Relaxed structures from a DFT study of gaseous Zn(CH2SiMe3)Cl; name: chloro(trimethylsilylmethyl)zinc

They can include metastable forms and fragments. An ion may have rearranged or come apart. Learned potentials proposed many of the starting structures.

The neutral form of Zn(CH2SiMe3)Cl (4 C, 1 Cl, 11 H, 1 Si and 1 Zn atoms, singlet), relaxed in ωB97X-D3(BJ):
18
pbc="F F F"
Zn -2.066 0.058 1.853
C 0.989 -1.372 0.698
Si 0.138 -0.026 -0.295
C 0.57 -0.219 -2.108
C 0.725 1.649 0.314
C -1.705 -0.152 -0.023
H 2.08 -1.35 0.543
H 0.629 -2.371 0.404
H 0.809 -1.254 1.78
H 0.238 -1.197 -2.491
H 0.084 0.562 -2.715
H 1.658 -0.144 -2.27
H 0.545 1.775 1.395
H 0.205 2.468 -0.21
H 1.806 1.777 0.145
H -2.086 -1.131 -0.359
H -2.241 0.63 -0.586
Cl -2.378 0.297 3.924

The cation of Zn(CH2SiMe3)Cl (4 C, 1 Cl, 11 H, 1 Si and 1 Zn atoms, charge +1, doublet), relaxed in ωB97X-D3(BJ):
18
pbc="F F F"
Zn -1.702 0.063 1.686
C 0.921 -1.378 0.815
Si 0.24 -0.007 -0.225
C 0.46 -0.231 -2.07
C 0.646 1.682 0.414
C -1.733 -0.195 -0.317
H 2.018 -1.394 0.701
H 0.54 -2.363 0.505
H 0.73 -1.248 1.895
H 0.136 -1.221 -2.42
H -0.025 0.56 -2.657
H 1.557 -0.149 -2.203
H 0.455 1.8 1.494
H 0.105 2.472 -0.13
H 1.726 1.86 0.275
H -2.088 -1.187 -0.63
H -2.244 0.612 -0.863
Cl -1.743 0.325 3.731

The anion of Zn(CH2SiMe3)Cl (4 C, 1 Cl, 11 H, 1 Si and 1 Zn atoms, charge -1, doublet), relaxed in ωB97X-D3(BJ):
18
pbc="F F F"
Zn 2.407 -1.696 0.849
C -0.044 0.872 1.569
Si -0.02 0.173 -0.18
C -0.574 1.59 -1.319
C -1.332 -1.168 -0.307
C 1.641 -0.486 -0.615
H 0.144 0.066 2.297
H 0.74 1.638 1.696
H -1.017 1.336 1.807
H -1.573 1.97 -1.041
H -0.616 1.253 -2.368
H 0.137 2.433 -1.267
H -1.08 -1.998 0.371
H -2.33 -0.781 -0.036
H -1.388 -1.565 -1.336
H 2.375 0.321 -0.786
H 1.595 -1.093 -1.539
Cl 0.935 -2.866 2.204
